Relaxed structures from a DFT study of C on Si's site near the interface of SiO2 on the polar faces of 4H-SiC

They can include metastable forms and reference structures, such as a clean host or a free molecule. Learned potentials proposed many of the starting structures, and made any amorphous part.

A periodic cell (C92H8O63Si119, charge -2), relaxed in r2SCAN:
282
Lattice="11.0972 0 0 -0.4268 11.089 0 -0.8096 0.6209 25.9901" pbc="T T T"
C 4.058 4.64 0.505
C 4.931 1.631 0.649
C 3.172 7.634 0.634
C 6.161 6.867 0.706
C 8.275 9.039 0.707
C 10.847 0.119 0.763
C 7.951 1.061 0.752
C 1.885 2.393 0.756
C 10.006 3.071 0.791
C 7.002 3.922 0.84
C 0.992 5.313 0.775
C 9.189 6.078 0.824
C 0.183 8.298 0.806
C 5.296 9.786 0.836
C 2.312 10.571 0.764
Si 3.625 2.9 1.238
Si 2.801 5.87 1.226
Si 1.894 8.826 1.349
Si 7.026 10.323 1.296
Si 1.449 0.677 1.388
Si 6.579 2.191 1.371
Si 0.606 3.583 1.401
Si 8.726 4.334 1.403
Si 5.692 5.168 1.355
Si 7.854 7.331 1.359
Si 4.868 8.042 1.393
Si 9.981 9.51 1.385
Si 4.032 11.037 1.375
Si 9.637 1.376 1.504
Si -0.217 6.596 1.453
C 6.569 2.18 3.247
C 3.612 2.882 3.165
C 2.944 5.895 3.219
C 7.888 7.319 3.237
C 1.901 8.805 3.232
C 7.009 10.292 3.207
C 4.037 11.002 3.249
C 1.464 0.666 3.264
C 9.59 1.395 3.336
C 0.633 3.636 3.27
C 8.707 4.37 3.271
C 5.579 5.252 3.273
C -0.186 6.572 3.297
C 4.83 7.874 3.292
C 9.997 9.526 3.263
Si 2.375 4.141 3.839
C 4.454 6.336 3.827
Si 6.569 8.524 3.849
Si 6.161 0.429 3.869
Si 3.181 1.153 3.865
Si 0.211 1.902 3.913
Si 8.281 2.635 3.898
Si 5.273 3.422 3.855
Si 10.441 4.852 3.897
Si 7.395 5.618 3.869
Si 1.547 7.07 3.867
Si 9.598 7.802 3.893
Si 3.603 9.25 3.878
Si 0.618 10.024 3.885
Si 8.71 10.747 3.902
C 4.449 6.323 5.54
C 5.298 3.359 5.749
C 2.339 4.098 5.74
C 6.588 8.542 5.741
C 6.159 0.398 5.759
C 3.176 1.149 5.766
C 0.193 1.88 5.794
C 8.287 2.617 5.775
C 10.436 4.835 5.774
C 7.438 5.585 5.75
C 1.486 7.062 5.753
C 9.579 7.79 5.774
C 3.595 9.281 5.763
C 0.613 10.011 5.779
C 8.716 10.738 5.783
Si 5.713 5.105 6.313
Si 2.769 5.831 6.329
Si 4.875 8.034 6.325
Si 1.474 0.652 6.407
Si 9.57 1.382 6.388
Si 6.576 2.123 6.381
Si 3.604 2.871 6.394
Si 0.635 3.613 6.382
Si 8.719 4.348 6.373
Si -0.219 6.565 6.375
Si 7.861 7.312 6.37
Si 1.9 8.783 6.396
Si 10.004 9.517 6.402
Si 7.006 10.261 6.396
Si 4.027 11.004 6.392
C 5.713 5.12 8.216
C 7.862 7.329 8.248
C 4.88 8.047 8.24
C 1.474 0.667 8.3
C 9.572 1.391 8.265
C 6.575 2.124 8.266
C 3.609 2.881 8.295
C 0.64 3.624 8.262
C 8.726 4.356 8.253
C 2.771 5.841 8.251
C -0.215 6.581 8.253
C 1.904 8.793 8.287
C 10.007 9.535 8.289
C 7.01 10.274 8.289
C 4.029 11.016 8.29
Si 6.984 3.863 8.827
Si 9.161 6.111 8.836
Si 7.869 0.917 8.918
Si 4.879 1.647 8.943
Si 1.906 2.399 8.928
Si 10.033 3.109 8.857
Si 4.033 4.611 8.909
Si 1.058 5.347 8.896
Si 6.158 6.83 8.881
Si 3.189 7.561 8.907
Si 0.196 8.303 8.906
Si 8.294 9.047 8.909
Si 5.303 9.775 8.909
Si 2.328 10.521 8.92
Si -0.668 11.265 8.914
C 10.047 3.109 10.721
C 6.984 3.864 10.687
C 9.162 6.127 10.689
C 7.878 0.933 10.835
C 1.909 2.418 10.837
C 4.038 4.62 10.822
C 1.057 5.353 10.817
C 6.167 6.838 10.787
C 3.193 7.575 10.822
C 0.194 8.306 10.798
C 8.296 9.057 10.804
C 5.308 9.788 10.823
C 2.326 10.533 10.814
C -0.668 11.281 10.807
C 4.88 1.654 10.871
Si 8.729 4.364 11.12
Si 1.47 0.683 11.418
Si 5.769 5.098 11.396
Si -0.259 6.569 11.402
Si 7.882 7.308 11.396
Si 1.897 8.805 11.423
Si 10.012 9.549 11.404
Si 7.019 10.286 11.444
Si 9.591 1.435 11.46
Si 6.6 2.177 11.453
Si 3.605 2.908 11.499
Si 0.601 3.628 11.461
Si 2.766 5.85 11.454
Si 4.901 8.063 11.464
Si 4.021 11.003 11.478
C 8.729 4.335 12.85
C 1.475 0.672 13.281
C 5.81 5.077 13.282
C -0.289 6.532 13.306
C 7.896 7.271 13.298
C 1.875 8.791 13.306
C 10.013 9.559 13.28
C 7.016 10.278 13.341
C 9.581 1.453 13.442
C 6.614 2.177 13.393
C 0.561 3.625 13.421
C 2.777 5.855 13.368
C 4.914 8.051 13.417
C 4.018 10.977 13.41
C 3.577 2.917 13.471
Si 7.628 5.44 13.824
Si 8.35 2.87 13.913
Si 10.193 4.794 13.87
Si 4.548 6.295 13.925
Si 1.413 7.067 13.903
Si 9.593 7.814 13.85
Si 0.614 10.04 13.896
Si 8.725 10.781 13.937
Si 6.167 0.429 13.967
Si 3.16 1.145 13.966
Si 0.221 1.873 13.993
Si 5.342 3.41 13.96
Si 2.243 4.191 14.046
Si 6.657 8.524 13.97
Si 3.554 9.214 14.034
C 8.715 4.401 15.174
H 1.256 7.135 15.353
O 9.534 7.944 15.49
O 6.049 0.434 15.592
O 2.958 1.026 15.606
O 5.493 3.614 15.606
O 4.769 6.158 15.567
O 6.981 8.566 15.613
O 0.671 10.206 15.55
O 8.73 10.521 15.578
O 0.422 1.655 15.668
O 2.011 4.465 15.677
O 3.327 8.942 15.664
Si 8.483 9.007 16.133
Si 1.529 0.545 16.224
H 8.699 4.445 16.26
Si 5.181 4.908 16.522
Si 6.207 0.748 17.148
H 10.374 1.721 17.079
Si 2.403 5.127 17.106
O 2.438 6.744 17.119
Si 3.077 8.24 17.114
O 7.424 1.791 17.339
O 3.885 4.572 17.438
O 6.275 5.274 17.655
O 8.751 8.959 17.707
O 4.866 1.448 17.755
O 4.538 8.172 17.797
O 1.226 11.504 17.831
O 6.07 10.408 17.877
O 9.999 1.521 17.95
O 2.092 9.101 18.078
O 1.499 4.578 18.336
Si 8.596 2.149 18.392
O 8.723 3.77 18.535
Si 5.573 9.065 18.64
O 8.946 6.481 18.71
Si 8.389 7.991 18.941
Si 1.479 10.326 18.941
O 6.776 8.067 19.054
Si 4.548 2.211 19.152
Si 5.876 5.034 19.247
O 2.986 2.597 19.296
O 5.486 3.478 19.419
Si 8.696 5.076 19.494
O 0.062 10.02 19.649
Si 1.877 3.705 19.662
H 4.828 5.93 19.723
O 8.155 1.45 19.787
O 4.846 9.548 19.986
O 7.218 5.23 20.137
O 0.518 3.004 20.201
O 2.504 10.669 20.174
O 4.967 1.159 20.298
O 9.047 8.592 20.276
O 9.792 4.874 20.657
Si 4.057 10.761 20.682
Si 10.093 9.694 20.821
O 2.434 4.653 20.883
Si 8.662 1.165 21.292
Si -0.521 3.608 21.308
O 9.253 10.988 21.31
O 9.519 2.477 21.73
O 1.06 6.702 21.752
O -0.222 9.027 22.07
O 7.342 0.927 22.215
Si 1.659 5.254 22.186
O 4.523 10.661 22.228
O 0.415 4.223 22.499
Si 0.214 7.646 22.768
Si 5.614 11.526 23.086
O 9.993 6.803 23.219
O 2.542 5.512 23.51
O 5.199 1.578 23.818
O 1.172 7.935 24.037
O 8.88 4.477 24.102
O 4.118 3.71 24.227
O 9.741 2.037 24.322
O 5.079 6.005 24.307
O 3.946 8.205 24.274
O 6.678 8.258 24.284
O 2.388 10.135 24.34
O 8.697 10.392 24.324
O 6.149 10.661 24.323
O -0.006 11.253 24.333
O 2.612 1.599 24.364
Si 9.629 5.891 24.504
Si 3.684 5.184 24.629
Si 4.068 2.214 24.766
Si 5.323 7.522 24.839
Si 2.455 8.581 24.788
Si 7.314 9.682 24.855
Si 1.494 11.335 24.92
Si 9.626 11.636 24.901
Si 8.79 3.143 25.063
O 7.418 2.188 25.329
O -0.047 5.708 25.311
O 8.572 6.778 25.363
H 0.991 3.029 25.652
H 6.191 4.568 25.734
H -0.65 8.868 25.701
H 4.444 10.364 25.734

A periodic cell (C92H8O63Si119, charge +1, net moment 1 μB), relaxed in HSE06:
282
Lattice="11.0972 0 0 -0.4268 11.089 0 -0.8096 0.6209 25.9901" pbc="T T T"
C 4.034 4.632 0.528
C 4.915 1.611 0.674
C 0.914 5.283 0.686
C 6.14 6.863 0.72
C 3.146 7.607 0.651
C 8.252 9.036 0.724
C 10.827 0.118 0.785
C 7.92 1.051 0.764
C 1.863 2.378 0.774
C 9.963 3.051 0.804
C 9.152 6.067 0.811
C 0.163 8.29 0.818
C 2.298 10.553 0.777
C 6.961 3.92 0.884
C 5.273 9.759 0.873
Si 2.693 5.832 1.131
Si 3.609 2.886 1.244
Si 7.005 10.319 1.294
Si 1.439 0.658 1.393
Si 6.556 2.182 1.394
Si 0.567 3.57 1.381
Si 8.698 4.327 1.411
Si 5.665 5.185 1.367
Si -0.253 6.58 1.427
Si 7.838 7.327 1.355
Si 4.848 8.008 1.401
Si 1.879 8.812 1.355
Si 9.965 9.504 1.388
Si 4.011 11.019 1.389
Si 9.601 1.363 1.511
C 2.512 5.762 3.02
C 3.615 2.888 3.171
C 7.877 7.331 3.243
C 1.907 8.795 3.241
C 7.006 10.312 3.213
C 1.462 0.665 3.271
C 9.573 1.386 3.345
C 6.554 2.193 3.276
C 0.578 3.591 3.26
C 8.697 4.366 3.282
C 5.572 5.309 3.329
C -0.246 6.568 3.284
C 4.858 7.836 3.345
C 9.996 9.526 3.27
C 4.034 10.984 3.269
Si 2.313 4.087 3.813
Si 1.475 7.077 3.845
Si 6.15 0.44 3.889
Si 3.183 1.155 3.873
Si 0.19 1.882 3.928
Si 8.277 2.637 3.911
Si 5.264 3.439 3.9
Si 10.429 4.845 3.899
Si 7.455 5.634 3.899
Si 9.586 7.814 3.896
Si 6.622 8.57 3.877
Si 3.603 9.244 3.917
Si 0.619 10.026 3.891
Si 8.717 10.749 3.916
C 4.862 6.47 4.018
C 4.573 6.381 5.511
C 2.363 4.127 5.712
C 1.516 7.078 5.728
C 6.174 0.42 5.771
C 3.19 1.174 5.767
C 0.209 1.901 5.797
C 8.301 2.636 5.783
C 5.315 3.381 5.772
C 10.457 4.852 5.77
C 7.471 5.604 5.763
C 9.601 7.811 5.772
C 6.619 8.581 5.751
C 3.612 9.309 5.785
C 0.63 10.03 5.779
C 8.735 10.761 5.789
Si 2.797 5.85 6.301
Si 1.487 0.671 6.413
Si 9.589 1.401 6.397
Si 6.595 2.137 6.396
Si 3.616 2.89 6.401
Si 0.653 3.632 6.38
Si 8.75 4.359 6.386
Si 5.762 5.102 6.35
Si -0.199 6.578 6.372
Si 7.888 7.336 6.386
Si 4.909 8.096 6.362
Si 1.912 8.802 6.402
Si 10.021 9.537 6.41
Si 7.032 10.295 6.415
Si 4.042 11.035 6.408
C 0.664 3.634 8.25
C 5.736 5.129 8.222
C 2.807 5.855 8.214
C -0.19 6.588 8.238
C 7.882 7.341 8.245
C 4.904 8.06 8.245
C 1.491 0.675 8.294
C 9.59 1.398 8.261
C 6.592 2.132 8.266
C 3.624 2.889 8.286
C 8.748 4.364 8.251
C 1.919 8.8 8.279
C 10.025 9.541 8.285
C 7.029 10.288 8.294
C 4.046 11.026 8.292
Si 7.006 3.865 8.832
Si 9.184 6.12 8.829
Si 7.889 0.927 8.928
Si 1.923 2.405 8.93
Si 10.059 3.112 8.854
Si 4.051 4.614 8.907
Si 1.083 5.355 8.886
Si 6.183 6.838 8.89
Si 3.207 7.571 8.905
Si 0.212 8.307 8.906
Si 8.313 9.055 8.914
Si 5.323 9.79 8.923
Si 2.343 10.528 8.922
Si -0.651 11.273 8.916
Si 4.895 1.657 8.95
C 10.07 3.099 10.707
C 6.995 3.857 10.677
C 9.181 6.126 10.669
C 7.892 0.93 10.828
C 1.922 2.414 10.826
C 4.053 4.616 10.809
C 1.077 5.35 10.796
C 6.181 6.836 10.777
C 3.209 7.57 10.806
C 0.208 8.3 10.787
C 8.31 9.051 10.798
C 5.322 9.786 10.82
C 2.34 10.528 10.802
C -0.655 11.28 10.799
C 4.893 1.655 10.868
Si 8.747 4.36 11.09
Si 1.485 0.68 11.411
Si 5.785 5.099 11.386
Si 2.782 5.848 11.449
Si -0.237 6.564 11.391
Si 7.898 7.303 11.388
Si 1.912 8.802 11.416
Si 10.028 9.548 11.399
Si 7.033 10.285 11.444
Si 9.602 1.432 11.461
Si 6.619 2.171 11.454
Si 3.614 2.907 11.501
Si 0.621 3.628 11.453
Si 4.915 8.063 11.464
Si 4.034 11.001 11.483
C 8.751 4.339 12.81
C 1.489 0.681 13.262
C 5.83 5.084 13.261
C 2.798 5.861 13.349
C -0.269 6.531 13.286
C 7.915 7.27 13.276
C 1.893 8.797 13.285
C 10.031 9.56 13.261
C 7.032 10.283 13.327
C 9.596 1.455 13.428
C 6.633 2.182 13.378
C 0.577 3.63 13.4
C 4.933 8.057 13.399
C 4.032 10.982 13.4
C 3.595 2.926 13.456
Si 10.207 4.794 13.839
Si 7.652 5.438 13.788
Si 9.611 7.814 13.84
Si 8.369 2.884 13.873
Si 4.569 6.3 13.919
Si 1.435 7.074 13.889
Si 0.633 10.048 13.881
Si 8.743 10.776 13.93
Si 6.181 0.433 13.968
Si 3.174 1.15 13.961
Si 0.238 1.876 13.992
Si 5.361 3.419 13.958
Si 2.258 4.201 14.04
Si 6.679 8.527 13.958
Si 3.568 9.215 14.034
C 8.733 4.41 15.127
H 1.272 7.146 15.335
O 4.805 6.161 15.544
O 9.555 7.941 15.467
O 0.685 10.216 15.522
O 6.067 0.451 15.58
O 2.962 1.032 15.588
O 0.439 1.659 15.649
O 5.524 3.632 15.585
O 7.008 8.558 15.584
O 3.335 8.934 15.646
O 8.75 10.508 15.556
O 1.996 4.489 15.651
Si 8.503 8.997 16.123
Si 1.539 0.545 16.218
H 8.717 4.452 16.212
Si 5.191 4.914 16.517
Si 6.221 0.746 17.148
H 10.399 1.762 17.107
Si 2.403 5.134 17.092
O 2.446 6.748 17.08
Si 3.079 8.244 17.11
O 7.45 1.772 17.328
O 3.882 4.567 17.393
O 6.272 5.275 17.653
O 8.765 8.935 17.688
O 4.888 1.452 17.754
O 4.533 8.186 17.795
O 1.227 11.491 17.817
O 6.072 10.399 17.853
O 10.014 1.534 17.961
O 2.077 9.094 18.054
O 1.514 4.589 18.328
Si 8.604 2.15 18.393
O 8.715 3.771 18.515
Si 5.582 9.066 18.635
O 8.952 6.47 18.709
Si 8.395 7.978 18.932
Si 1.48 10.315 18.933
O 6.785 8.068 19.035
Si 4.553 2.213 19.149
Si 5.876 5.034 19.247
O 2.994 2.608 19.283
O 5.484 3.481 19.413
Si 8.692 5.066 19.487
Si 1.886 3.71 19.652
H 4.824 5.93 19.718
O 0.075 10.018 19.663
O 8.165 1.454 19.788
O 4.876 9.558 19.987
O 7.217 5.227 20.132
O 0.53 3.006 20.188
O 2.517 10.65 20.153
O 4.957 1.163 20.3
O 9.056 8.582 20.261
O 9.778 4.841 20.655
Si 4.062 10.759 20.666
Si 10.093 9.682 20.814
O 2.428 4.655 20.886
Si 8.671 1.152 21.283
Si -0.517 3.585 21.29
O 9.241 10.963 21.316
O 9.546 2.443 21.741
O 1.046 6.686 21.791
O -0.241 9.01 22.081
O 7.352 0.92 22.224
Si 1.644 5.231 22.185
O 4.519 10.662 22.222
O 0.404 4.202 22.496
Si 0.174 7.627 22.773
Si 5.614 11.52 23.064
O 9.936 6.794 23.215
O 2.523 5.475 23.53
O 5.2 1.562 23.828
O 8.755 4.462 24.124
O 1.114 7.905 24.078
O 4.131 3.695 24.283
O 5.066 5.994 24.341
O 3.909 8.18 24.297
O 6.651 8.256 24.318
O 6.136 10.666 24.329
O 2.614 1.584 24.397
O 9.687 2.032 24.352
O 2.351 10.111 24.361
O 8.691 10.376 24.372
O -0.025 11.277 24.361
Si 9.534 5.871 24.467
Si 3.673 5.168 24.624
Si 4.075 2.189 24.768
Si 5.295 7.518 24.839
Si 2.413 8.557 24.782
Si 7.289 9.684 24.855
Si 1.477 11.326 24.922
Si 9.602 11.637 24.91
Si 8.728 3.127 25.069
O -0.16 5.627 25.283
O 7.367 2.171 25.38
O 8.52 6.764 25.372
H 0.981 3.004 25.669
H -0.659 8.875 25.713
H 6.132 4.577 25.778
H 4.421 10.321 25.769

A periodic cell (C92H8O63Si119, charge +1, net moment 1 μB), relaxed in HSE06:
282
Lattice="11.0972 0 0 -0.4268 11.089 0 -0.8096 0.6209 25.9901" pbc="T T T"
C 4.034 4.632 0.528
C 4.915 1.611 0.674
C 0.914 5.283 0.685
C 6.141 6.863 0.72
C 3.147 7.607 0.65
C 8.253 9.036 0.723
C 10.828 0.118 0.784
C 7.92 1.051 0.764
C 1.863 2.378 0.773
C 9.964 3.051 0.804
C 9.153 6.067 0.81
C 0.164 8.29 0.816
C 2.298 10.553 0.776
C 6.962 3.92 0.884
C 5.273 9.758 0.873
Si 2.693 5.831 1.13
Si 3.609 2.886 1.243
Si 7.006 10.319 1.294
Si 1.44 0.658 1.392
Si 6.556 2.182 1.394
Si 0.568 3.57 1.38
Si 8.698 4.327 1.41
Si 5.665 5.185 1.367
Si -0.253 6.58 1.426
Si 7.839 7.327 1.355
Si 4.849 8.008 1.401
Si 1.879 8.812 1.354
Si 9.966 9.504 1.387
Si 4.012 11.018 1.389
Si 9.602 1.363 1.51
C 2.512 5.762 3.019
C 3.615 2.888 3.171
C 7.877 7.33 3.242
C 1.908 8.794 3.24
C 7.007 10.312 3.212
C 1.462 0.665 3.271
C 9.574 1.386 3.344
C 6.554 2.193 3.275
C 0.579 3.591 3.26
C 8.698 4.366 3.281
C 5.572 5.309 3.329
C -0.246 6.568 3.283
C 4.858 7.835 3.345
C 9.996 9.526 3.269
C 4.034 10.983 3.268
Si 2.313 4.087 3.812
Si 1.475 7.077 3.844
Si 6.15 0.44 3.889
Si 3.183 1.154 3.872
Si 0.191 1.882 3.927
Si 8.277 2.637 3.91
Si 5.264 3.438 3.899
Si 10.429 4.845 3.898
Si 7.455 5.633 3.898
Si 9.586 7.814 3.895
Si 6.623 8.569 3.876
Si 3.603 9.243 3.916
Si 0.62 10.026 3.89
Si 8.718 10.749 3.915
C 4.862 6.469 4.017
C 4.573 6.38 5.51
C 2.363 4.127 5.711
C 1.516 7.078 5.727
C 6.619 8.581 5.75
C 6.174 0.42 5.77
C 3.19 1.174 5.767
C 0.21 1.901 5.796
C 8.302 2.636 5.782
C 5.315 3.381 5.771
C 10.457 4.852 5.769
C 7.472 5.603 5.762
C 9.602 7.81 5.771
C 3.612 9.308 5.784
C 0.631 10.03 5.778
C 8.735 10.761 5.788
Si 5.763 5.102 6.349
Si 2.797 5.85 6.3
Si 1.488 0.67 6.412
Si 9.589 1.401 6.396
Si 6.595 2.137 6.395
Si 3.617 2.89 6.4
Si 0.654 3.632 6.379
Si 8.75 4.359 6.385
Si -0.198 6.578 6.371
Si 7.889 7.336 6.385
Si 4.91 8.095 6.361
Si 1.912 8.801 6.401
Si 10.022 9.537 6.408
Si 7.032 10.294 6.414
Si 4.043 11.035 6.408
C 0.665 3.634 8.248
C 5.737 5.129 8.221
C 2.808 5.855 8.212
C -0.19 6.588 8.237
C 7.882 7.34 8.244
C 4.905 8.059 8.244
C 1.491 0.674 8.293
C 9.591 1.397 8.26
C 6.593 2.132 8.265
C 3.625 2.889 8.285
C 8.749 4.364 8.25
C 1.92 8.8 8.278
C 10.026 9.541 8.284
C 7.029 10.288 8.293
C 4.046 11.026 8.291
Si 7.007 3.865 8.831
Si 9.185 6.12 8.828
Si 7.89 0.927 8.927
Si 4.895 1.657 8.949
Si 1.923 2.405 8.929
Si 10.059 3.111 8.852
Si 4.052 4.613 8.906
Si 1.083 5.354 8.884
Si 6.184 6.838 8.889
Si 3.208 7.571 8.904
Si 0.212 8.307 8.905
Si 8.313 9.055 8.913
Si 5.323 9.79 8.922
Si 2.343 10.528 8.921
Si -0.651 11.272 8.915
C 10.07 3.099 10.705
C 6.995 3.857 10.675
C 9.182 6.126 10.667
C 7.893 0.93 10.827
C 1.923 2.414 10.825
C 4.054 4.615 10.807
C 1.078 5.35 10.794
C 6.182 6.835 10.776
C 3.21 7.57 10.804
C 0.209 8.3 10.786
C 8.31 9.051 10.797
C 5.323 9.786 10.819
C 2.341 10.528 10.801
C -0.654 11.28 10.798
C 4.893 1.655 10.867
Si 8.748 4.359 11.088
Si 1.486 0.68 11.409
Si 5.786 5.099 11.385
Si 2.783 5.848 11.447
Si -0.237 6.564 11.39
Si 7.899 7.303 11.387
Si 1.913 8.802 11.415
Si 10.029 9.547 11.397
Si 7.034 10.285 11.443
Si 9.602 1.432 11.459
Si 6.619 2.171 11.453
Si 3.615 2.907 11.499
Si 0.622 3.628 11.452
Si 4.916 8.063 11.463
Si 4.035 11.001 11.482
C 8.751 4.339 12.809
C 1.49 0.681 13.26
C 5.831 5.084 13.259
C 2.799 5.861 13.347
C -0.268 6.532 13.284
C 7.916 7.27 13.274
C 1.894 8.797 13.284
C 10.032 9.56 13.26
C 7.033 10.283 13.325
C 9.597 1.455 13.427
C 6.634 2.182 13.377
C 0.578 3.63 13.399
C 4.933 8.057 13.397
C 4.033 10.982 13.399
C 3.595 2.926 13.454
Si 10.207 4.794 13.837
Si 7.652 5.438 13.786
Si 9.612 7.814 13.838
Si 8.37 2.884 13.872
Si 4.569 6.299 13.917
Si 1.436 7.073 13.887
Si 0.633 10.048 13.88
Si 8.744 10.775 13.929
Si 6.182 0.433 13.966
Si 3.174 1.15 13.96
Si 0.239 1.876 13.991
Si 5.362 3.418 13.957
Si 2.258 4.201 14.038
Si 6.679 8.527 13.956
Si 3.569 9.215 14.033
C 8.735 4.41 15.125
H 1.275 7.142 15.334
O 4.806 6.161 15.542
O 9.556 7.94 15.466
O 0.686 10.217 15.52
O 6.069 0.452 15.579
O 2.963 1.032 15.587
O 0.44 1.66 15.648
O 5.525 3.632 15.583
O 1.997 4.489 15.649
O 7.009 8.557 15.582
O 3.336 8.933 15.645
O 8.751 10.508 15.555
Si 8.504 8.997 16.122
Si 1.54 0.545 16.216
H 8.719 4.451 16.21
Si 5.192 4.914 16.515
Si 6.222 0.746 17.147
H 10.399 1.764 17.108
Si 2.404 5.134 17.091
O 2.447 6.748 17.08
Si 3.079 8.243 17.109
O 7.451 1.772 17.327
O 3.883 4.566 17.392
O 6.273 5.275 17.651
O 8.767 8.934 17.687
O 4.888 1.451 17.753
O 4.534 8.186 17.794
O 1.228 11.491 17.815
O 6.072 10.399 17.851
O 10.014 1.534 17.961
O 2.078 9.094 18.052
O 1.515 4.588 18.326
Si 8.604 2.15 18.392
O 8.715 3.771 18.514
Si 5.583 9.066 18.634
O 8.953 6.469 18.708
Si 8.396 7.977 18.93
Si 1.481 10.315 18.932
O 6.786 8.068 19.033
Si 4.554 2.213 19.148
Si 5.877 5.034 19.245
O 2.994 2.607 19.282
O 5.485 3.481 19.41
Si 8.693 5.066 19.486
Si 1.887 3.71 19.651
H 4.824 5.93 19.715
O 0.076 10.018 19.661
O 8.165 1.454 19.788
O 4.878 9.558 19.986
O 7.218 5.227 20.131
O 0.531 3.006 20.187
O 2.519 10.65 20.15
O 4.958 1.163 20.299
O 9.058 8.582 20.259
O 9.778 4.84 20.654
Si 4.063 10.759 20.664
Si 10.094 9.682 20.813
O 2.429 4.655 20.885
Si 8.671 1.151 21.283
Si -0.516 3.585 21.289
O 9.242 10.962 21.314
O 9.547 2.442 21.741
O 1.047 6.686 21.791
O -0.24 9.009 22.079
O 7.353 0.919 22.224
Si 1.645 5.231 22.185
O 4.519 10.661 22.22
O 0.405 4.202 22.495
Si 0.176 7.627 22.772
Si 5.614 11.519 23.063
O 9.937 6.794 23.214
O 2.524 5.474 23.529
O 5.2 1.561 23.828
O 8.755 4.462 24.124
O 1.115 7.905 24.077
O 4.133 3.695 24.283
O 5.068 5.993 24.342
O 3.91 8.18 24.296
O 6.651 8.256 24.318
O 6.137 10.665 24.329
O 2.615 1.584 24.397
O 9.688 2.032 24.351
O 2.352 10.111 24.36
O 8.691 10.376 24.371
O -0.024 11.276 24.361
Si 9.535 5.87 24.466
Si 3.675 5.168 24.624
Si 4.076 2.189 24.767
Si 5.295 7.518 24.839
Si 2.415 8.558 24.782
Si 7.289 9.684 24.855
Si 1.478 11.326 24.921
Si 9.603 11.637 24.909
Si 8.729 3.127 25.068
O -0.159 5.626 25.282
O 7.368 2.171 25.38
O 8.521 6.764 25.371
H 0.981 3.004 25.668
H -0.659 8.875 25.712
H 6.131 4.577 25.778
H 4.421 10.32 25.769
